Relaxed structures from a DFT study of CH2C(CH2)NCCH2 adsorbed on Al-terminated θ-CuAl2(001)

They can include metastable forms and reference structures, such as a clean host or a free molecule. Learned potentials proposed many of the starting structures, and made any amorphous part.

A slab (Al64C5Cu24H6N), relaxed in rev-vdW-DF2 with the first 48 atoms held:
100
Lattice="12.0884 0 0 0 12.0884 0 0 0 25" pbc="T T F"
Al 3.979 0.957 6
Al 10.023 0.957 6
Al 0.957 2.065 6
Al 7.001 2.065 6
Al 5.088 3.979 6
Al 11.132 3.979 6
Al 2.065 5.088 6
Al 8.11 5.088 6
Al 3.979 7.001 6
Al 10.023 7.001 6
Al 0.957 8.11 6
Al 7.001 8.11 6
Al 5.088 10.023 6
Al 11.132 10.023 6
Al 2.065 11.132 6
Al 8.11 11.132 6
Cu 0 0 7.218
Cu 6.044 0 7.218
Cu 3.022 3.022 7.218
Cu 9.066 3.022 7.218
Cu 0 6.044 7.218
Cu 6.044 6.044 7.218
Cu 3.022 9.066 7.218
Cu 9.066 9.066 7.218
Al 2.065 0.957 8.435
Al 8.11 0.957 8.435
Al 5.088 2.065 8.435
Al 11.132 2.065 8.435
Al 0.957 3.979 8.435
Al 7.001 3.979 8.435
Al 3.979 5.088 8.435
Al 10.023 5.088 8.435
Al 2.065 7.001 8.435
Al 8.11 7.001 8.435
Al 5.088 8.11 8.435
Al 11.132 8.11 8.435
Al 0.957 10.023 8.435
Al 7.001 10.023 8.435
Al 3.979 11.132 8.435
Al 10.023 11.132 8.435
Cu 0 0 9.653
Cu 6.044 0 9.653
Cu 3.022 3.022 9.653
Cu 9.066 3.022 9.653
Cu 0 6.044 9.653
Cu 6.044 6.044 9.653
Cu 3.022 9.066 9.653
Cu 9.066 9.066 9.653
Al 3.937 0.965 10.822
Al 10.041 0.973 10.808
Al 6.995 2.087 10.804
Al 5.099 3.966 10.807
Al 2.068 5.091 10.767
Al 8.133 5.072 10.806
Al 3.977 6.998 10.818
Al 10.025 6.956 10.821
Al 0.945 8.132 10.793
Al 6.996 8.107 10.848
Al 5.09 10.018 10.845
Al 11.151 10.016 10.796
Al 8.122 11.145 10.797
Al 2.055 11.161 10.81
Al 0.941 2.083 10.911
Al 11.148 3.976 10.919
Cu 2.99 3.042 12.136
Cu 0.026 6.048 12.097
Cu 6.07 6.048 12.124
Cu 9.049 9.006 12.112
Cu 3.033 9.093 12.118
Cu 5.994 12.079 12.11
Cu 12.059 0.043 12.154
Cu 9.12 2.991 12.16
Al 8.021 0.878 13.082
Al 5.138 2.122 13.084
Al 7.026 3.979 13.132
Al 4.013 5.14 13.094
Al 8.278 6.799 13.057
Al 2.103 7.053 13.088
Al 5.13 8.149 13.117
Al 11.183 8.158 13.084
Al 0.956 10.036 13.12
Al 6.974 10 13.114
Al 9.943 11.035 13.07
Al 3.803 11.292 13.052
Al 1.956 1.066 13.367
Al 1.355 4.405 13.39
Al 10.154 4.965 13.383
Al 10.601 1.529 13.525
N 0.333 3.843 14.913
C 11.211 4.632 15.053
C 1.543 1.776 15.272
C 0.313 2.547 15.295
C 11.135 1.861 15.496
H 2.431 2.37 15.525
H 1.481 0.878 15.899
H 10.33 2.478 15.909
H 11.225 0.897 16.008
C 10.962 5.197 16.246
H 10.071 5.811 16.395
H 11.633 5.071 17.104

A slab (Al64C5Cu24H6N), relaxed in rev-vdW-DF2 with the first 48 atoms held:
100
Lattice="12.0884 0 0 0 12.0884 0 0 0 25" pbc="T T F"
Al 3.979 0.957 6
Al 10.023 0.957 6
Al 0.957 2.065 6
Al 7.001 2.065 6
Al 5.088 3.979 6
Al 11.132 3.979 6
Al 2.065 5.088 6
Al 8.11 5.088 6
Al 3.979 7.001 6
Al 10.023 7.001 6
Al 0.957 8.11 6
Al 7.001 8.11 6
Al 5.088 10.023 6
Al 11.132 10.023 6
Al 2.065 11.132 6
Al 8.11 11.132 6
Cu 0 0 7.218
Cu 6.044 0 7.218
Cu 3.022 3.022 7.218
Cu 9.066 3.022 7.218
Cu 0 6.044 7.218
Cu 6.044 6.044 7.218
Cu 3.022 9.066 7.218
Cu 9.066 9.066 7.218
Al 2.065 0.957 8.435
Al 8.11 0.957 8.435
Al 5.088 2.065 8.435
Al 11.132 2.065 8.435
Al 0.957 3.979 8.435
Al 7.001 3.979 8.435
Al 3.979 5.088 8.435
Al 10.023 5.088 8.435
Al 2.065 7.001 8.435
Al 8.11 7.001 8.435
Al 5.088 8.11 8.435
Al 11.132 8.11 8.435
Al 0.957 10.023 8.435
Al 7.001 10.023 8.435
Al 3.979 11.132 8.435
Al 10.023 11.132 8.435
Cu 0 0 9.653
Cu 6.044 0 9.653
Cu 3.022 3.022 9.653
Cu 9.066 3.022 9.653
Cu 0 6.044 9.653
Cu 6.044 6.044 9.653
Cu 3.022 9.066 9.653
Cu 9.066 9.066 9.653
Al 11.133 9.993 10.743
Al 3.98 0.927 10.817
Al 0.94 2.102 10.808
Al 7.015 2.065 10.798
Al 5.113 3.975 10.823
Al 2.051 5.107 10.809
Al 8.126 5.118 10.78
Al 3.952 6.998 10.817
Al 10.009 7.021 10.838
Al 0.932 8.115 10.769
Al 6.99 8.116 10.846
Al 5.098 10.021 10.773
Al 2.067 11.127 10.846
Al 9.993 0.922 10.88
Al 11.111 4.027 10.863
Al 8.114 11.132 10.943
Cu 9.015 9.023 12.05
Cu 0.03 0.021 12.124
Cu 3.031 3.026 12.118
Cu 9.087 3.007 12.144
Cu 6.011 6.077 12.132
Cu 2.969 9.064 12.124
Cu 11.994 6.145 12.191
Cu 6.079 12.08 12.154
Al 5.135 8.281 13.004
Al 0.763 9.8 13.01
Al 2.18 0.887 13.082
Al 5.13 2.14 13.082
Al 11.281 2.192 13.052
Al 7.023 4.04 13.124
Al 3.904 5.139 13.085
Al 9.806 5.254 13.067
Al 2.037 6.987 13.116
Al 10.252 10.939 13.139
Al 0.995 4.079 13.152
Al 4.019 11.089 13.153
Al 7.832 1.231 13.353
Al 7.882 7.117 13.408
Al 7.022 10.098 13.356
Al 10.791 8.079 13.531
C 9.046 11.232 14.7
N 8.187 10.15 14.986
C 8.636 0.436 15.155
H 9.447 1.171 15.266
C 8.671 8.927 15.349
C 7.744 7.806 15.377
C 10.082 8.642 15.504
H 6.709 8.085 15.601
H 10.71 9.504 15.755
H 7.889 0.474 15.962
H 8.089 6.984 16.016
H 10.283 7.785 16.159

A slab (Al64C5Cu24H6N), relaxed in rev-vdW-DF2 with the first 48 atoms held:
100
Lattice="12.0884 0 0 0 12.0884 0 0 0 25" pbc="T T F"
Al 3.979 0.957 6
Al 10.023 0.957 6
Al 0.957 2.065 6
Al 7.001 2.065 6
Al 5.088 3.979 6
Al 11.132 3.979 6
Al 2.065 5.088 6
Al 8.11 5.088 6
Al 3.979 7.001 6
Al 10.023 7.001 6
Al 0.957 8.11 6
Al 7.001 8.11 6
Al 5.088 10.023 6
Al 11.132 10.023 6
Al 2.065 11.132 6
Al 8.11 11.132 6
Cu 0 0 7.218
Cu 6.044 0 7.218
Cu 3.022 3.022 7.218
Cu 9.066 3.022 7.218
Cu 0 6.044 7.218
Cu 6.044 6.044 7.218
Cu 3.022 9.066 7.218
Cu 9.066 9.066 7.218
Al 2.065 0.957 8.435
Al 8.11 0.957 8.435
Al 5.088 2.065 8.435
Al 11.132 2.065 8.435
Al 0.957 3.979 8.435
Al 7.001 3.979 8.435
Al 3.979 5.088 8.435
Al 10.023 5.088 8.435
Al 2.065 7.001 8.435
Al 8.11 7.001 8.435
Al 5.088 8.11 8.435
Al 11.132 8.11 8.435
Al 0.957 10.023 8.435
Al 7.001 10.023 8.435
Al 3.979 11.132 8.435
Al 10.023 11.132 8.435
Cu 0 0 9.653
Cu 6.044 0 9.653
Cu 3.022 3.022 9.653
Cu 9.066 3.022 9.653
Cu 0 6.044 9.653
Cu 6.044 6.044 9.653
Cu 3.022 9.066 9.653
Cu 9.066 9.066 9.653
Al 3.964 0.948 10.833
Al 10.017 0.955 10.815
Al 0.961 2.053 10.813
Al 7.009 2.108 10.81
Al 5.128 3.997 10.806
Al 11.146 3.962 10.752
Al 2.1 5.111 10.791
Al 3.994 6.991 10.822
Al 0.927 8.101 10.795
Al 7.006 8.104 10.799
Al 5.086 10.018 10.804
Al 11.117 9.995 10.792
Al 8.131 11.163 10.78
Al 8.121 5.085 10.938
Al 10.005 6.982 10.869
Al 2.055 11.124 10.872
Cu 6.018 0.062 12.1
Cu 3.062 3.01 12.103
Cu 9.091 3.049 12.148
Cu 0.003 6.034 12.106
Cu 9.026 9.065 12.096
Cu 6.13 6.088 12.191
Cu 2.939 9.072 12.151
Cu 0.002 12.018 12.15
Al 5.254 2.256 13.033
Al 2.099 0.928 13.127
Al 8.115 0.955 13.119
Al 11.221 2.025 13.087
Al 1.051 3.938 13.086
Al 4.031 5.066 13.136
Al 2.134 6.916 13.088
Al 5.025 8.215 13.095
Al 0.625 9.706 13.07
Al 6.943 10.15 13.065
Al 9.967 11.146 13.109
Al 3.946 11.165 13.12
Al 10.518 4.664 13.344
Al 10.828 7.819 13.404
Al 7.136 4.09 13.461
Al 7.63 7.579 13.524
C 9.652 6.825 14.801
N 9.794 5.493 14.879
C 7.548 4.51 15.418
C 8.575 7.535 15.424
H 6.991 5.44 15.612
H 8.74 8.613 15.55
C 8.996 4.61 15.711
H 7.092 3.717 16.032
H 8.018 7.076 16.249
C 9.676 3.793 16.538
H 10.762 3.848 16.618
H 9.15 3.064 17.154

A slab (Al64C5Cu24H6N), relaxed in rev-vdW-DF2 with the first 48 atoms held:
100
Lattice="12.0884 0 0 0 12.0884 0 0 0 25" pbc="T T F"
Al 3.979 0.957 6
Al 10.023 0.957 6
Al 0.957 2.065 6
Al 7.001 2.065 6
Al 5.088 3.979 6
Al 11.132 3.979 6
Al 2.065 5.088 6
Al 8.11 5.088 6
Al 3.979 7.001 6
Al 10.023 7.001 6
Al 0.957 8.11 6
Al 7.001 8.11 6
Al 5.088 10.023 6
Al 11.132 10.023 6
Al 2.065 11.132 6
Al 8.11 11.132 6
Cu 0 0 7.218
Cu 6.044 0 7.218
Cu 3.022 3.022 7.218
Cu 9.066 3.022 7.218
Cu 0 6.044 7.218
Cu 6.044 6.044 7.218
Cu 3.022 9.066 7.218
Cu 9.066 9.066 7.218
Al 2.065 0.957 8.435
Al 8.11 0.957 8.435
Al 5.088 2.065 8.435
Al 11.132 2.065 8.435
Al 0.957 3.979 8.435
Al 7.001 3.979 8.435
Al 3.979 5.088 8.435
Al 10.023 5.088 8.435
Al 2.065 7.001 8.435
Al 8.11 7.001 8.435
Al 5.088 8.11 8.435
Al 11.132 8.11 8.435
Al 0.957 10.023 8.435
Al 7.001 10.023 8.435
Al 3.979 11.132 8.435
Al 10.023 11.132 8.435
Cu 0 0 9.653
Cu 6.044 0 9.653
Cu 3.022 3.022 9.653
Cu 9.066 3.022 9.653
Cu 0 6.044 9.653
Cu 6.044 6.044 9.653
Cu 3.022 9.066 9.653
Cu 9.066 9.066 9.653
Al 10.025 0.912 10.821
Al 3.978 0.954 10.819
Al 0.945 2.087 10.793
Al 6.996 2.063 10.849
Al 5.09 3.974 10.845
Al 11.151 3.971 10.795
Al 2.056 5.116 10.81
Al 8.123 5.101 10.796
Al 3.938 7.009 10.822
Al 10.041 7.017 10.809
Al 6.995 8.131 10.804
Al 5.099 10.01 10.807
Al 2.068 11.136 10.767
Al 8.134 11.117 10.806
Al 0.94 8.127 10.912
Al 11.148 10.02 10.919
Cu 0.026 0.003 12.097
Cu 6.07 0.003 12.125
Cu 3.033 3.048 12.118
Cu 9.05 2.961 12.112
Cu 5.995 6.034 12.11
Cu 2.989 9.085 12.136
Cu 12.06 6.087 12.154
Cu 9.12 9.035 12.16
Al 8.278 0.753 13.056
Al 2.103 1.008 13.088
Al 5.13 2.106 13.117
Al 11.184 2.113 13.084
Al 0.956 3.991 13.121
Al 6.975 3.956 13.114
Al 9.944 4.99 13.069
Al 3.804 5.246 13.052
Al 8.022 6.922 13.082
Al 5.137 8.165 13.083
Al 7.026 10.022 13.132
Al 4.012 11.183 13.094
Al 1.956 7.108 13.367
Al 1.353 10.447 13.389
Al 10.155 11.01 13.383
Al 10.602 7.573 13.526
N 0.333 9.884 14.913
C 11.211 10.674 15.054
C 1.546 7.82 15.272
C 0.316 8.588 15.296
C 11.139 7.9 15.497
H 2.435 8.415 15.522
H 1.487 6.923 15.901
H 10.334 8.514 15.913
H 11.231 6.934 16.006
C 10.959 11.234 16.248
H 10.068 11.849 16.397
H 11.627 11.102 17.108
